Relaxed surfaces of Al3P3Ge10 (Pmm2)

Miller indices refer to the conventional cell with roughly a = 4.0 Å, b = 15.8 Å, c = 5.6 Å. A slab's termination, or an adsorbate's site, needn't be the most stable one. Unless it was free, the lattice is the bulk crystal's, which may come from another functional.

A (010) slab (3 Al, 10 Ge and 3 P atoms), relaxed in r2SCAN+rVV10 with the first 6 atoms held:
16
Lattice="3.9513 0 0 0 5.587 0 0 0 27.8043" pbc="T T F"
Ge 1.976 4.196 12.718
Ge 0 0.034 12.777
Ge 0 1.489 14.759
Ge 1.976 2.906 14.775
Ge 0 0.098 16.781
Ge 1.976 4.273 16.781
P 0 1.183 6.851
Al 1.976 2.281 7.412
Al 0 5.455 8.809
P 1.976 4.104 8.855
P 0 1.291 10.76
Al 1.976 2.671 10.781
Ge 0 1.495 18.804
Ge 1.976 2.949 18.852
Ge 0 5.237 20.372
Ge 1.976 4.002 21.162

A (142) slab (18 Al, 60 Ge and 18 P atoms), relaxed in r2SCAN+rVV10 with the first 32 atoms held:
96
Lattice="9.6781 0 0 3.2276 18.2639 0 0 0 24.0103" pbc="T T F"
Al 9.589 3.482 10.918
P 3.984 5.666 10.927
Al 6.386 5.691 10.912
P 0.758 1.241 11.009
Al 3.159 1.242 10.979
P 7.197 3.463 10.952
Ge 3.247 7.929 11.028
Ge 10.489 7.889 10.979
Ge 7.314 10.192 11.072
Ge 9.745 10.197 11.094
Ge 4.083 12.517 11.087
Ge 6.511 12.511 11.098
Ge 3.293 14.812 11.122
Ge 10.54 14.834 11.116
Ge 9.7 17.145 11.077
Ge 7.264 17.207 11.086
P 3.971 2.323 12.928
Al 6.363 2.343 12.894
P 10.436 4.526 12.903
Al 3.159 4.551 12.888
P 7.21 0.102 12.985
Al 9.611 0.102 12.955
Ge 7.263 6.749 12.955
Ge 9.699 6.789 13.004
Ge 4.087 9.052 13.048
Ge 6.518 9.057 13.07
Ge 3.284 11.371 13.074
Ge 10.534 11.377 13.063
Ge 7.314 13.694 13.092
Ge 9.745 13.673 13.098
Ge 6.473 16.006 13.053
Ge 4.038 16.068 13.062
Ge 0.621 0.967 6.703
Ge 7.128 10.005 6.721
Ge 10.369 14.622 6.724
Ge 3.916 12.381 6.761
Ge 7.144 16.979 6.813
P 3.832 5.571 6.896
P 10.333 7.894 6.933
P 7.068 3.422 6.95
Ge 2.912 0.872 7.532
Al 9.322 3.125 7.478
Al 6.065 5.415 7.498
Al 2.917 7.612 7.472
Ge 9.451 9.938 7.533
Ge 6.244 12.187 7.516
Ge 3.01 14.547 7.546
Ge 9.48 16.773 7.557
Al 3.111 4.598 8.918
Al 9.592 6.814 8.919
Ge 0.075 0.079 9.012
P 3.952 2.373 9.041
Al 6.367 2.392 8.954
P 10.399 4.586 8.983
P 7.202 6.837 8.983
Ge 4.075 9.086 9.017
Ge 6.514 9.105 9.008
Ge 3.36 11.409 9.032
Ge 9.785 13.728 9.033
Ge 7.275 0.088 9.073
Ge 10.593 11.4 9.103
Ge 7.334 13.673 9.077
Ge 4.107 16.021 9.128
Ge 6.558 15.99 9.073
P 0.775 1.246 14.867
Al 3.167 1.197 14.896
P 7.286 3.426 14.852
Al 9.7 3.514 14.954
Ge 4.002 5.641 14.956
Ge 6.422 5.608 14.961
Ge 10.592 7.878 15.043
Ge 9.69 10.154 15.047
Ge 10.491 14.975 15.036
P 7.237 17.223 14.951
Al 9.636 17.29 14.992
Ge 3.343 7.972 15.125
Ge 7.236 10.21 15.114
Ge 3.259 14.863 15.065
Ge 4.041 12.505 15.152
Ge 6.562 12.589 15.164
Al 12.634 18.018 16.333
Al 6.224 1.988 16.353
Ge 2.96 4.154 16.526
Al 6.207 15.736 16.496
Ge 9.667 6.295 16.636
Ge 7.417 7.045 16.642
Ge 10.813 11.607 16.636
Ge 9.341 13.522 16.61
Ge 4.4 9.5 16.696
P 3.972 2.124 16.934
P 7.194 0.013 16.997
P 3.936 16.019 17.017
Ge 10.367 4.095 17.391
Ge 6.735 9.293 17.446
Ge 3.468 11.656 17.487
Ge 7.043 13.555 17.456

A (100) slab (9 Al, 30 Ge and 9 P atoms), relaxed in r2SCAN+rVV10 with the first 16 atoms held:
48
Lattice="5.587 0 0 0 15.8215 0 0 0 23.7983" pbc="T T F"
P 4.082 0 10.911
Al 2.676 1.91 10.911
Ge 4.196 3.848 10.911
Ge 2.906 5.905 10.911
Ge 4.273 7.911 10.911
Ge 2.906 9.917 10.911
Ge 4.196 11.974 10.911
Al 2.676 13.911 10.911
Al 5.431 0 12.887
P 1.311 1.896 12.887
Ge 0.034 3.907 12.887
Ge 1.489 5.889 12.887
Ge 0.098 7.911 12.887
Ge 1.489 9.933 12.887
Ge 0.034 11.915 12.887
P 1.311 13.926 12.887
Ge 4.457 3.889 6.64
Ge 4.508 7.911 6.55
Ge 4.457 11.933 6.64
P 4.178 0 6.923
Ge 3.313 5.923 7.343
Ge 3.313 9.899 7.343
Al 3.093 1.972 7.457
Al 3.093 13.849 7.457
Ge 0.023 7.911 8.848
Al 5.418 0 8.9
Ge 5.586 3.913 8.873
Ge 1.462 5.899 8.905
Ge 1.462 9.922 8.905
Ge 5.586 11.908 8.873
P 1.286 1.908 8.977
P 1.286 13.913 8.977
P 4.029 0 14.809
Al 2.644 1.92 14.882
Ge 4.134 3.865 14.872
Ge 2.85 5.932 14.93
Ge 4.283 7.911 14.917
Ge 2.85 9.89 14.93
Ge 4.134 11.956 14.872
Al 2.644 13.901 14.882
Al 0.231 0 16.285
Ge 0.4 3.948 16.391
Ge 0.4 11.873 16.391
Ge 0.525 7.911 16.507
P 1.403 1.922 16.906
P 1.403 13.899 16.906
Ge 1.756 5.863 17.235
Ge 1.756 9.959 17.235

A (101) slab (12 Al, 40 Ge and 12 P atoms), relaxed in r2SCAN+rVV10 with the first 32 atoms held:
64
Lattice="6.843 0 0 0 15.8215 0 0 0 24.5485" pbc="T T F"
Al 4.434 0 10.186
Al 1.044 1.91 10.209
Al 1.044 13.911 10.209
Ge 4.589 3.907 10.296
Ge 1.232 5.905 10.341
Ge 4.641 7.911 10.333
Ge 1.232 9.917 10.341
Ge 4.589 11.915 10.296
P 2.192 0 11.02
P 5.632 1.896 11.033
P 5.632 13.926 11.033
Ge 2.285 3.848 11.086
Ge 5.777 5.889 11.136
Ge 2.348 7.911 11.131
Ge 5.777 9.933 11.136
Ge 2.285 11.974 11.086
Al 2.152 0 13.412
Al 5.606 1.91 13.435
Al 5.606 13.911 13.435
Ge 2.307 3.907 13.522
Ge 2.307 11.915 13.522
Ge 5.793 5.905 13.567
Ge 2.36 7.911 13.559
Ge 5.793 9.917 13.567
P 6.753 0 14.246
P 3.35 1.896 14.259
Ge 0.003 3.848 14.312
Ge 0.003 11.974 14.312
P 3.35 13.926 14.259
Ge 3.496 5.889 14.362
Ge 0.067 7.911 14.357
Ge 3.496 9.933 14.362
Ge 0.015 3.974 6.655
Ge 3.475 5.962 6.71
Ge 3.475 9.859 6.71
Ge 0.015 11.848 6.655
Al 6.816 0 7.616
Al 3.369 2.088 7.579
Ge 0.046 7.911 7.64
Al 3.369 13.733 7.579
P 4.462 0 7.766
P 1.035 2.027 7.803
Ge 4.667 4.111 7.815
Ge 1.272 5.809 7.842
Ge 4.471 7.911 7.84
Ge 1.272 10.012 7.842
Ge 4.667 11.71 7.815
P 1.035 13.795 7.803
Al 6.744 0 16.694
Al 3.287 1.694 16.677
Al 3.287 14.127 16.677
Ge 0.165 3.721 16.828
Ge 0.165 12.101 16.828
Ge 3.704 6.035 16.886
Ge 6.842 7.911 16.856
Ge 3.704 9.787 16.886
Ge 4.599 3.803 17.071
Ge 4.599 12.018 17.071
Ge 1.304 5.857 17.184
Ge 1.304 9.964 17.184
P 4.564 0 17.585
P 1.151 1.82 17.643
P 1.151 14.002 17.643
Ge 4.717 7.911 18.164

A (120) slab (18 Al, 60 Ge and 18 P atoms), relaxed in r2SCAN+rVV10:
96
Lattice="11.174 0 0 0 17.6854 0 0 0 24.621" pbc="T T F"
Ge 9.266 16.181 6.95
Ge 9.043 7.835 7.612
P 1.311 5.317 7.682
Ge 6.695 12.371 7.712
Ge 0.982 13.623 7.719
P 7.383 6.153 7.794
Al 0.32 3.253 7.937
Ge 8.437 10.356 7.95
Ge 7.384 14.775 7.966
Ge 3.792 9.214 8.118
Al 8.487 0.412 8.339
Al 2.136 1.515 8.511
Ge 5.343 16.199 8.499
P 4.124 2.611 8.631
Ge 0.07 6.994 8.744
Ge 10.293 11.916 8.708
P 9.403 2.587 8.759
Ge 5.705 7.431 8.842
Ge 4.502 11.548 8.757
Ge 10.978 15.65 8.754
Al 2.708 4.356 9.421
Ge 1.635 8.853 9.445
Al 8.169 4.537 9.537
Ge 2.81 13.27 9.486
Ge 8.428 13.188 9.725
P 6.715 0.03 9.826
Ge 7.205 9.136 9.802
P 1.056 17.508 9.758
Ge 4.268 6.118 10.368
Ge 0.219 10.635 10.447
Ge 4.141 15.133 10.392
Al 5.298 1.828 10.497
Ge 9.829 6.081 10.538
Al 10.834 1.673 10.56
Ge 9.633 15.109 10.742
Ge 5.67 10.749 10.781
P 1.221 3.43 11.219
P 6.828 3.553 11.301
Ge 2.936 7.911 11.327
Ge 8.553 7.928 11.419
Ge 1.581 12.396 11.427
Al 2.574 16.735 11.473
Ge 7.057 12.526 11.625
Al 8.091 16.88 11.589
P 3.943 0.86 12.241
Ge 9.883 9.798 12.195
Ge 11.146 5.119 12.34
Ge 5.621 5.346 12.251
Ge 5.559 14.332 12.281
P 9.53 0.905 12.38
Ge 4.296 9.653 12.426
Ge 0.034 14.105 12.37
Al 2.504 2.571 13.032
Ge 1.47 6.925 12.996
Al 8.161 2.716 13.148
Ge 7.168 7.055 13.194
Ge 2.966 11.523 13.202
Ge 8.523 11.54 13.294
P 1.241 15.898 13.32
P 6.808 16.021 13.402
Ge 0.083 8.702 13.84
Ge 4.046 4.342 13.879
Al 5.247 0.093 14.061
Ge 4.242 13.37 14.083
Al 10.885 17.623 14.124
Ge 9.728 4.318 14.229
Ge 5.806 8.816 14.173
Ge 9.855 13.333 14.253
P 1.128 1.735 14.795
Ge 1.618 10.315 14.818
P 6.643 1.943 14.863
Ge 2.841 6.263 14.896
Ge 8.397 6.181 15.135
Al 2.582 14.914 15.084
Ge 7.222 10.598 15.176
Al 8.295 15.095 15.2
Ge 0.118 12.02 15.779
Ge 5.391 3.801 15.867
Ge 4.706 7.535 15.913
Ge 10.089 7.903 15.864
Ge 5.657 12.457 15.877
P 3.816 16.864 15.862
P 9.711 16.84 15.99
Al 7.723 0.251 16.11
Ge 10.93 3.252 16.122
Al 2.9 1.353 16.282
Ge 9.379 10.237 16.503
Ge 1.797 4.676 16.655
Ge 2.85 9.095 16.671
Al 5.907 16.198 16.684
P 1.796 13.298 16.827
Ge 6.569 5.828 16.902
Ge 1.108 7.08 16.909
P 6.897 14.134 16.939
Ge 3.456 11.616 17.009
Ge 3.679 3.27 17.67

A (120) slab (18 Al, 60 Ge and 18 P atoms), relaxed in r2SCAN+rVV10:
96
Lattice="11.174 0 0 0 17.6854 0 0 0 24.621" pbc="T T F"
Ge 9.309 16.169 6.803
Ge 3.621 9.169 7.556
P 1.313 5.315 7.683
Ge 9.029 7.781 7.683
Ge 0.907 13.624 7.681
P 7.342 6.189 7.82
Ge 6.596 12.188 7.778
Ge 7.507 14.548 7.784
Al 0.304 3.271 7.946
Ge 8.426 10.297 8.013
Al 8.569 0.356 8.276
Al 2.105 1.539 8.528
P 4.119 2.59 8.62
Ge 5.526 7.579 8.684
Ge 4.384 11.346 8.746
Ge 10.287 11.877 8.711
P 9.386 2.569 8.754
Ge 0.109 7.02 8.753
Ge 10.914 15.671 8.756
Ge 5.839 15.721 9.165
Al 2.747 4.398 9.406
Ge 1.733 8.866 9.388
Ge 2.763 13.148 9.405
Al 8.143 4.552 9.501
P 6.806 0.033 9.845
Ge 7.117 9.086 9.819
Ge 8.48 13.223 9.772
P 1.038 17.512 9.756
Ge 4.311 6.166 10.328
Ge 0.229 10.575 10.447
Al 10.833 1.69 10.548
Al 5.289 1.823 10.483
Ge 9.804 6.092 10.506
Ge 3.97 15.001 10.491
Ge 5.659 10.768 10.756
Ge 9.675 15.109 10.789
P 1.226 3.431 11.206
P 6.825 3.545 11.274
Ge 2.94 7.909 11.313
Ge 8.53 7.946 11.416
Ge 1.563 12.372 11.418
Al 2.52 16.764 11.497
Ge 7.078 12.501 11.615
Al 8.171 16.865 11.66
P 3.971 0.822 12.219
Ge 5.624 5.364 12.221
Ge 9.879 9.788 12.205
Ge 0.016 5.161 12.296
Ge 5.603 14.29 12.325
P 9.558 0.943 12.402
Ge 4.292 9.663 12.416
Ge 0.037 14.087 12.4
Al 2.584 2.586 12.961
Ge 1.491 6.95 13.005
Al 8.107 2.687 13.124
Ge 7.15 7.079 13.203
Ge 2.943 11.505 13.205
Ge 8.527 11.542 13.308
P 1.238 15.906 13.347
P 6.813 16.02 13.415
Ge 4.088 4.342 13.832
Ge 0.072 8.683 13.865
Al 5.246 0.076 14.073
Ge 9.557 4.45 14.13
Ge 4.217 13.359 14.115
Al 10.876 17.628 14.138
Ge 5.816 8.876 14.174
Ge 9.898 13.285 14.293
P 1.219 1.733 14.776
Ge 2.893 6.228 14.849
Ge 1.53 10.365 14.802
P 6.625 1.939 14.865
Al 2.556 14.899 15.12
Ge 8.35 6.303 15.216
Ge 7.32 10.585 15.232
Al 8.334 15.053 15.215
Ge 0.252 3.73 15.456
Ge 5.327 3.78 15.865
Ge 4.7 7.574 15.91
Ge 9.971 8.105 15.875
Ge 11.113 11.872 15.937
Ge 5.696 12.431 15.868
P 3.799 16.882 15.866
P 9.706 16.861 16.001
Al 7.692 0.226 16.093
Al 2.982 1.409 16.345
Ge 2.839 9.154 16.608
Al 5.891 16.18 16.675
Ge 1.92 4.903 16.837
Ge 1.009 7.263 16.843
P 1.755 13.262 16.801
Ge 6.494 5.827 16.94
Ge 3.442 11.67 16.938
P 6.9 14.136 16.938
Ge 9.208 10.282 17.065
Ge 3.722 3.282 17.818

A (100) slab (18 Al, 60 Ge and 18 P atoms), relaxed in r2SCAN+rVV10:
96
Lattice="11.174 0 0 0 15.8215 0 0 0 25.7739" pbc="T T F"
Ge 9.896 3.872 6.642
Ge 9.952 7.911 6.6
Ge 9.896 11.949 6.642
P 9.777 0 6.939
Al 8.67 1.906 7.535
Ge 8.829 5.901 7.451
Ge 8.829 9.921 7.451
Al 8.67 13.916 7.535
Ge 5.242 3.839 8.601
Ge 5.242 11.982 8.601
Ge 0.054 3.699 8.727
Ge 0.054 12.122 8.727
P 1.437 1.844 8.811
Ge 0.034 7.911 8.772
P 1.437 13.978 8.811
Al 11.12 0 8.896
Ge 6.875 5.728 8.87
Ge 6.875 10.093 8.87
P 6.812 1.99 8.993
P 6.812 13.831 8.993
Ge 1.279 5.801 9.117
Ge 1.279 10.02 9.117
Ge 5.897 7.911 9.266
Al 5.714 0 9.448
Ge 4.178 3.811 10.848
Ge 9.845 3.876 10.841
Ge 8.465 5.892 10.836
Ge 8.465 9.929 10.836
Ge 9.845 11.946 10.841
Ge 4.178 12.01 10.848
P 9.665 0 10.884
Al 2.558 1.947 10.86
Al 8.255 1.915 10.936
Ge 4.131 7.911 10.908
Ge 9.835 7.911 10.864
Al 2.558 13.875 10.86
Al 8.255 13.907 10.936
P 3.968 0 10.97
Ge 2.855 5.841 10.955
Ge 2.855 9.981 10.955
Ge 7.014 5.87 12.825
Ge 7.014 9.951 12.825
Al 5.375 0 12.909
Al 10.962 0 12.865
P 1.278 1.904 12.893
P 6.865 1.904 12.881
Ge 5.561 3.888 12.857
Ge 11.148 3.888 12.917
Ge 1.427 5.87 12.949
Ge 0.052 7.911 12.895
Ge 5.639 7.911 12.879
Ge 1.427 9.951 12.949
Ge 5.561 11.934 12.857
Ge 11.148 11.934 12.917
P 1.278 13.917 12.893
P 6.865 13.917 12.881
P 9.555 0 14.804
Al 2.668 1.915 14.838
Ge 8.442 5.841 14.819
Ge 8.442 9.981 14.819
Al 2.668 13.907 14.838
P 4.078 0 14.89
Al 8.145 1.947 14.914
Ge 9.765 3.811 14.926
Ge 4.258 3.876 14.933
Ge 2.878 5.892 14.938
Ge 4.248 7.911 14.91
Ge 9.718 7.911 14.866
Ge 2.878 9.929 14.938
Ge 4.258 11.946 14.933
Ge 9.765 12.01 14.926
Al 8.145 13.875 14.914
Al 0.127 0 16.326
Ge 0.31 7.911 16.508
Ge 6.866 5.801 16.657
Ge 6.866 10.02 16.657
P 1.225 1.99 16.781
P 1.225 13.831 16.781
Al 5.533 0 16.877
Ge 1.288 5.728 16.904
Ge 1.288 10.093 16.904
P 7.024 1.844 16.962
Ge 5.641 3.699 17.047
Ge 5.621 7.911 17.002
Ge 5.641 12.122 17.047
P 7.024 13.978 16.962
Ge 10.829 3.839 17.173
Ge 10.829 11.982 17.173
Al 3.083 1.906 18.239
Al 3.083 13.916 18.239
Ge 3.242 5.901 18.323
Ge 3.242 9.921 18.323
P 4.19 0 18.835
Ge 4.309 3.872 19.132
Ge 4.309 11.949 19.132
Ge 4.365 7.911 19.173
